Relaxed surfaces of Pd5Zn2P (Pbam)

Miller indices refer to the conventional cell with roughly a = 5.6 Å, b = 10.4 Å, c = 4.0 Å. A slab's termination, or an adsorbate's site, needn't be the most stable one. Unless it was free, the lattice is the bulk crystal's, which may come from another functional.

A (121) slab (8 P, 40 Pd and 16 Zn atoms), relaxed in r2SCAN with the first 24 atoms held:
64
Lattice="6.8795 0 0 -2.3218 12.1154 0 0 0 25.0253" pbc="T T F"
Pd -0.322 3.961 10.873
Pd 1.791 6.07 11.102
P 4.601 2.596 11.245
Pd 4.257 7.54 11.221
Pd 0 8.654 11.245
Pd 2.622 9.768 11.269
Pd -1.791 11.238 11.388
Pd 2.644 1.232 11.617
Zn -0.594 6.251 12.095
Pd 4.091 4.698 12.15
Zn 1.707 3.723 12.412
Pd 0.021 1.731 12.613
P 2.3 7.789 12.613
Zn 2.894 11.854 12.814
Zn -1.685 9.326 13.131
Pd 0.509 10.879 13.076
Pd 4.279 2.23 13.61
Pd -0.488 4.339 13.838
P 2.322 0.866 13.981
Pd 1.978 5.809 13.958
Pd 4.601 6.923 13.981
Pd 0.343 8.037 14.005
Pd 2.81 9.507 14.124
Pd -1.957 11.616 14.353
Pd 4.653 5.227 7.347
Zn 2.932 3.34 7.382
P 0.208 11.106 7.504
Zn 5.335 0.739 7.696
Pd 0.569 2.462 7.812
Pd 1.828 5.498 8.199
P -0.269 4.522 8.335
Pd 3.998 7.738 8.375
Pd 2.258 10.402 8.458
Pd -1.886 11.583 8.491
Pd 2.846 0.975 8.561
Pd -0.475 9.223 8.605
Pd 4.928 2.897 8.892
Zn 1.628 7.905 9.155
Pd -0.532 6.502 9.453
P 4.298 9.635 9.614
Zn 3.932 5.519 9.704
Pd 2.436 3.43 9.996
Zn 0.619 1.488 10.098
Pd 5.093 0.472 10.344
Zn 0.566 11.058 10.352
Pd 1.851 2.958 14.882
Zn 4.082 4.51 14.969
Zn 6.299 1.94 15.107
Pd 4.495 0.008 15.207
P 0.32 5.846 15.648
Zn 0.599 10.081 15.659
Pd -1.725 9.033 15.794
Zn 3.004 7.596 16.073
Pd 2.046 0.451 16.368
Pd 4.091 2.515 16.607
Pd 5.115 6.259 16.563
Pd -0.35 3.872 16.681
Pd 2.291 5.119 16.688
P -2.082 11.095 16.722
Pd 0.62 7.783 16.811
Pd 2.775 10.051 16.957
Pd 6.441 1.056 17.438
Zn 1.686 2.697 17.549
Zn 4.107 0.206 17.769

A (211) slab (10 P, 50 Pd and 20 Zn atoms), relaxed in r2SCAN with the first 32 atoms held:
80
Lattice="9.7139 0 0 3.2278 10.4931 0 0 0 25.1254" pbc="T T F"
P 4.887 8.488 10.74
Pd 9.744 8.488 10.74
Pd 12.408 9.347 11.272
Zn 3.66 4.662 11.615
Pd 2.02 0.09 11.73
Pd 8.709 3.995 11.744
Zn 7.744 9.895 11.673
Pd 6.877 0.675 11.86
Pd 1.659 2.991 11.859
P 6.516 2.991 11.859
Pd 6.156 5.308 11.857
Pd 4.324 1.988 11.974
Pd 11.013 5.893 11.988
Zn 8.517 6.581 12.045
Zn 9.373 1.321 12.102
Pd 3.852 7.128 12.446
Pd 6.516 7.987 12.978
P 11.373 7.987 12.978
Pd 9.181 8.846 13.51
Zn 10.146 4.16 13.853
Zn 4.516 9.394 13.91
Pd 5.481 3.494 13.982
Pd 11.734 10.082 13.967
Pd 3.649 0.174 14.098
P 3.289 2.49 14.097
Pd 8.146 2.49 14.097
Pd 2.928 4.807 14.095
Pd 1.096 1.486 14.212
Pd 7.785 5.391 14.226
Zn 6.145 0.82 14.34
Zn 5.289 6.079 14.283
Pd 10.338 6.627 14.683
Zn 10.103 5.764 7.062
P 3.147 4.16 7.215
Zn 1.376 0.496 7.272
Pd 8.584 1.255 7.373
Pd 5.343 4.872 7.391
Pd 2.896 6.414 7.429
Pd 3.687 1.962 7.509
Pd 1.088 3.047 7.475
Zn 5.289 7.477 7.452
Zn 6.246 2.42 7.59
Pd 7.776 6.894 7.621
Pd 8.269 4.042 7.672
Pd 10.41 8.134 7.98
Pd 3.529 8.952 8.619
P 8.342 8.901 8.666
Pd 6.152 9.825 8.88
Zn 11.089 10.285 9.275
Pd 5.394 0.6 9.355
Zn 6.883 5.215 9.384
Pd 2.319 4.466 9.483
Pd 0.477 1.169 9.635
P 9.815 3.508 9.607
Pd 9.434 5.814 9.653
Pd 7.647 2.349 9.796
Pd 5.065 3.435 9.796
Pd 4.543 6.381 9.773
Zn 11.777 7.08 9.799
Zn 2.976 1.77 9.868
Pd 7.059 7.635 10.265
Pd 3.261 7.511 15.157
P 8.153 7.542 15.358
Pd 5.935 8.484 15.793
Pd 4.733 1.99 16.115
P 9.65 1.987 16.243
Pd 2.145 3 16.197
Pd 8.469 9.694 16.21
Zn 6.785 3.598 16.266
Pd 9.316 4.275 16.31
Pd 3.627 10.197 16.331
Pd 7.529 1.094 16.422
Pd 4.437 4.796 16.425
Zn 10.947 9.064 16.386
Zn 2.877 0.381 16.653
Zn 1.88 5.501 16.671
Pd 6.913 6.09 16.75
P 4.74 6.975 17.069
Pd 9.529 7.055 17.193
Pd 2.703 7.619 17.8

A (120) slab (12 P, 60 Pd and 24 Zn atoms), relaxed in r2SCAN with the first 40 atoms held:
96
Lattice="7.9189 0 0 0 15.2133 0 0 0 25.6395" pbc="T T F"
Pd 0 7.302 10.729
Pd 3.959 7.302 10.729
Pd 0 4.161 10.926
Pd 3.959 4.161 10.926
P 0 11.767 10.926
P 3.959 11.767 10.926
Pd 0 1.02 11.124
Pd 3.959 1.02 11.124
Zn 1.98 14.415 11.205
Zn 5.939 14.415 11.205
Zn 1.98 2.606 11.643
Zn 5.939 2.606 11.643
Pd 0 9.785 12.179
Pd 3.959 9.785 12.179
Pd 1.98 11.864 12.305
Pd 5.939 11.864 12.305
P 0 6.241 12.82
P 3.959 6.241 12.82
Pd 1.98 7.623 12.787
Pd 5.939 7.623 12.787
Pd 0 13.848 12.82
Pd 3.959 13.848 12.82
Pd 1.98 4.86 12.853
Pd 5.939 4.86 12.853
Pd 1.98 0.618 13.334
Pd 5.939 0.618 13.334
Pd 0 2.697 13.461
Pd 3.959 2.697 13.461
Zn 1.98 9.876 13.996
Zn 5.939 9.876 13.996
Zn 1.98 13.28 14.435
Zn 5.939 13.28 14.435
Pd 0 11.463 14.515
Pd 3.959 11.463 14.515
P 0 0.715 14.713
P 3.959 0.715 14.713
Pd 0 8.322 14.713
Pd 3.959 8.322 14.713
Pd 0 5.181 14.911
Pd 3.959 5.181 14.911
Pd 0 0.057 7.476
Zn 2.053 10.196 7.499
Zn 5.865 10.196 7.499
Pd 0 12.025 7.51
Pd 3.959 11.956 7.516
P 0 7.685 7.62
Zn 2.017 13.705 7.778
Zn 5.902 13.705 7.778
Pd 0 5.585 8.47
Pd 3.959 5.555 8.504
Pd 2.131 7.72 8.479
Pd 5.788 7.72 8.479
P 0 1.915 8.87
Pd 1.86 3.401 8.991
Pd 6.058 3.401 8.991
Pd 0 9.625 8.975
Pd 2.151 0.702 9.103
Pd 5.768 0.702 9.103
P 3.959 2.33 9.156
Pd 3.959 9.776 9.22
Pd 1.939 11.737 9.533
Pd 5.98 11.737 9.533
Pd 3.959 13.751 9.633
Pd 0 13.768 9.704
Zn 1.988 5.705 10.102
Zn 5.931 5.705 10.102
Zn 1.961 9.075 10.635
Zn 5.958 9.075 10.635
Zn 1.999 3.407 15.005
Zn 5.92 3.407 15.005
Zn 1.971 6.777 15.538
Zn 5.948 6.777 15.538
Pd 3.959 13.928 15.936
Pd 0 13.945 16.006
Pd 2.02 0.745 16.107
Pd 5.899 0.745 16.107
Pd 0 2.706 16.42
P 0 10.152 16.483
Pd 1.808 11.78 16.537
Pd 6.11 11.78 16.537
Pd 2.099 9.081 16.649
Pd 5.82 9.081 16.649
Pd 3.959 2.857 16.664
P 3.959 10.567 16.77
Pd 0 6.928 17.136
Pd 1.829 4.762 17.161
Pd 6.09 4.762 17.161
Pd 3.959 6.897 17.169
Zn 1.942 13.991 17.861
Zn 5.977 13.991 17.861
P 3.959 4.797 18.019
Pd 0 0.527 18.123
Pd 3.959 0.457 18.13
Zn 1.906 2.287 18.14
Zn 6.013 2.287 18.14
Pd 3.959 12.425 18.164

A (110) slab (6 P, 30 Pd and 12 Zn atoms), relaxed in r2SCAN with the first 18 atoms held:
48
Lattice="3.9595 0 0 0 11.6831 0 0 0 28.493" pbc="T T F"
Zn 1.98 7.49 11.492
Pd 0 0.503 12.071
Pd 1.98 2.746 12.197
P 0 4.064 12.613
P 0 9.905 12.613
Pd 1.98 5.381 13.03
Pd 0 7.624 13.156
Zn 1.98 0.637 13.734
Pd 1.98 9.55 13.949
Pd 0 2.382 14.248
Zn 1.98 7.121 14.904
Pd 0 5.418 15.078
Pd 0 11.26 15.078
Zn 1.98 3.715 15.253
Pd 0 8.454 15.909
Pd 1.98 1.286 16.208
Zn 1.98 10.199 16.422
Pd 0 3.212 17.001
Pd 0 9.492 7.279
Pd 1.98 0.171 7.498
P 0 1.531 7.845
P 0 7.287 7.867
Pd 1.98 2.835 8.021
Pd 0 4.998 8.281
Zn 1.98 9.632 8.806
Pd 1.98 6.898 8.982
Pd 0 11.335 9.363
Zn 1.98 4.464 9.91
Pd 0 2.713 10.071
Pd 0 8.529 10.183
Zn 1.98 1.029 10.272
Pd 0 5.73 11.017
Pd 1.98 10.278 11.29
Pd 1.98 5.488 17.118
P 0 0.905 17.567
P 0 6.771 17.638
Pd 1.98 8.139 17.894
Pd 0 10.224 18.124
Zn 1.98 3.366 18.597
Pd 1.98 0.354 18.828
Pd 0 5.079 19.259
Pd 0 2.171 19.769
Pd 0 7.921 19.814
Zn 1.98 9.649 20.061
Zn 1.98 6.351 20.387
Pd 0 11.217 20.701
Pd 1.98 3.857 20.967
Zn 1.98 1.272 21.212

A (301) slab (14 P, 70 Pd and 28 Zn atoms), relaxed in r2SCAN with the first 44 atoms held:
112
Lattice="10.2394 0 0 0 13.1433 0 0 0 26.4223" pbc="T T F"
Pd 4.165 6.966 11.037
Pd 6.074 2.532 11.149
Pd 0 4.749 11.093
P 5.12 4.749 11.093
Zn 1.577 6.824 11.337
Pd 7.979 0.233 11.377
Pd 2.859 4.482 11.656
Zn 6.696 11.035 11.696
Pd 0.954 2.183 11.884
P 0 13.11 11.94
Pd 5.12 13.11 11.94
Pd 9.285 10.893 11.996
Zn 3.543 2.041 12.184
Pd 7.38 8.594 12.224
Zn 8.663 6.252 12.543
Pd 2.26 12.843 12.503
Pd 4.165 10.544 12.731
Pd 6.074 6.11 12.843
Pd 0 8.327 12.787
P 5.12 8.327 12.787
Zn 1.577 10.402 13.032
Pd 7.979 3.811 13.072
Zn 6.696 1.47 13.391
Pd 2.859 8.061 13.35
P 0 3.545 13.635
Pd 5.12 3.545 13.635
Pd 0.954 5.762 13.579
Pd 9.285 1.328 13.691
Zn 3.543 5.62 13.879
Pd 7.38 12.172 13.919
Pd 2.26 3.278 14.198
Zn 8.663 9.831 14.238
Pd 4.165 0.979 14.426
Pd 6.074 9.688 14.538
Pd 0 11.906 14.482
P 5.12 11.906 14.482
Zn 1.577 0.837 14.727
Pd 7.979 7.39 14.767
Pd 2.859 11.639 15.045
Zn 6.696 5.048 15.085
P 0 7.123 15.33
Pd 5.12 7.123 15.33
Pd 0.954 9.34 15.274
Pd 9.285 4.906 15.386
Pd 7.283 10.771 7.267
Zn 8.54 8.578 7.447
Pd 5.975 8.334 7.831
P 5.09 10.532 7.941
Pd 10.166 10.535 8.031
Zn 1.513 12.682 8.011
Pd 4.073 12.692 7.954
Pd 8.027 6.193 8.113
Zn 6.811 3.904 8.167
Pd 2.77 10.304 8.291
Pd 0.961 8.001 8.546
Zn 8.652 12.517 8.483
Zn 3.544 7.828 8.624
Pd 9.321 3.664 8.661
P 0.016 5.798 8.736
Pd 5.209 5.766 8.825
Pd 7.325 1.521 8.892
Pd 2.302 5.606 9.137
Pd 4.132 3.299 9.396
P 5.089 1.074 9.45
Zn 1.522 3.148 9.481
Pd 6.238 12.12 9.468
Pd 10.176 1.035 9.559
Pd 7.967 9.815 9.74
Pd 2.748 0.936 9.935
Zn 6.72 7.462 10.025
P 0.001 9.53 10.157
Pd 5.081 9.552 10.199
Pd 1.039 11.705 10.296
Pd 9.28 7.338 10.357
Zn 3.588 11.628 10.434
Pd 7.402 4.986 10.565
Pd 2.263 9.219 10.796
Zn 8.653 2.659 10.851
Pd 7.383 2.653 15.626
Zn 3.534 9.213 15.571
Pd 2.283 6.886 15.858
Zn 8.708 0.244 15.989
Pd 6.159 0.167 16.127
Pd 4.16 4.534 16.065
Pd 10.201 2.32 16.223
P 5.121 2.342 16.266
Zn 1.601 4.41 16.397
Pd 7.868 10.936 16.487
Pd 2.848 2.057 16.683
Zn 6.642 8.724 16.941
Pd 5.056 10.837 16.864
Pd 9.251 8.573 17.027
P 10.208 10.798 16.972
Pd 1.118 12.895 16.954
Pd 7.421 6.266 17.285
Pd 2.205 10.351 17.531
Pd 0.089 6.106 17.597
P 5.135 6.073 17.686
Zn 8.664 4.044 17.798
Pd 4.201 8.208 17.761
Pd 6.08 3.871 17.877
Zn 3.532 12.498 17.939
Pd 7.889 1.568 18.131
Pd 2.908 5.679 18.31
Zn 1.691 7.968 18.255
Pd 5.046 1.337 18.391
Zn 6.633 12.333 18.411
P 10.21 1.339 18.481
Pd 9.192 12.323 18.468
Pd 0.855 3.538 18.591
Zn 3.42 3.294 18.975
Pd 2.164 1.101 19.155

A (102) slab (12 P, 60 Pd and 24 Zn atoms), relaxed in r2SCAN with the first 35 atoms held:
96
Lattice="10.2394 0 0 0 11.928 0 0 0 25.4702" pbc="T T F"
Pd 0.954 5.568 10.75
Zn 3.543 5.254 10.86
Pd 7.979 11.177 10.875
P 0 10.589 11.082
Pd 5.12 10.589 11.082
Zn 6.696 3.995 11.303
Pd 2.26 10.001 11.289
Pd 9.285 3.682 11.414
Pd 4.165 2.914 11.684
Zn 1.577 2.601 11.794
Pd 7.38 8.523 11.809
Pd 0 7.936 12.015
P 5.12 7.936 12.015
Zn 8.663 1.342 12.237
Pd 2.859 7.348 12.222
Pd 6.074 1.029 12.347
Pd 0.954 0.261 12.617
Pd 7.979 5.87 12.742
Zn 3.543 11.876 12.728
P 0 5.282 12.949
Pd 5.12 5.282 12.949
Pd 2.26 4.694 13.156
Zn 6.696 10.617 13.171
Pd 9.285 10.303 13.281
Pd 4.165 9.536 13.551
Pd 7.38 3.216 13.676
Zn 1.577 9.222 13.661
Pd 0 2.629 13.883
P 5.12 2.629 13.883
Pd 2.859 2.041 14.09
Zn 8.663 7.963 14.104
Pd 6.074 7.65 14.215
Pd 0.954 6.882 14.485
Pd 7.979 0.563 14.61
Zn 3.543 6.569 14.595
Pd 8.139 9.699 7.277
Pd 5.209 8.907 7.491
P 0.095 8.952 7.515
Pd 2.363 8.644 7.641
Zn 6.66 2.663 7.746
Pd 9.406 2.44 8.109
Pd 7.364 7.156 8.123
Zn 1.554 1.314 8.152
Pd 10.231 6.675 8.235
Pd 4.246 1.897 8.345
P 5.096 6.654 8.304
Zn 8.686 11.908 8.377
Pd 2.859 6.046 8.525
Pd 6.113 11.6 8.554
Zn 3.605 10.623 8.708
Pd 0.953 10.829 8.763
P 0.005 4.415 8.908
Pd 5.099 4.371 8.974
Pd 7.911 4.561 9.03
Pd 2.103 3.454 9.356
Zn 6.724 9.285 9.43
Pd 9.296 8.986 9.654
Zn 1.565 7.894 9.911
Pd 4.116 8.277 9.902
Pd 7.346 1.849 9.989
P 5.109 0.976 10.218
Pd 10.207 1.033 10.241
Pd 2.794 0.685 10.348
Zn 8.669 6.616 10.349
Pd 6.09 6.383 10.539
P 0.008 0.025 14.833
Pd 5.114 11.904 14.829
Zn 6.756 5.349 15.034
Pd 2.297 11.342 15.001
Pd 9.297 4.91 15.086
Pd 4.195 4.218 15.322
Zn 1.637 3.873 15.535
Pd 7.473 9.828 15.511
Pd 0.03 9.498 15.643
P 5.161 9.43 15.652
Pd 2.862 8.685 15.857
Pd 6.075 2.285 16.144
Zn 8.737 2.483 16.28
Pd 1.022 1.515 16.378
Pd 8.233 7.133 16.534
Zn 3.588 1.232 16.568
P 0.114 6.215 16.845
Pd 5.212 6.402 16.805
Pd 2.423 6.013 16.898
Pd 9.169 11.688 16.978
Zn 6.583 11.819 16.98
Pd 4.076 10.758 17.229
Pd 7.515 4.514 17.288
P 5.251 4.183 17.443
Zn 1.442 10.773 17.395
Pd 0.167 4.032 17.531
Pd 6.098 8.802 17.639
Pd 3.058 3.396 17.677
Pd 0.91 8.18 17.802
Zn 8.751 9.287 17.76
Zn 3.623 8.017 18.145
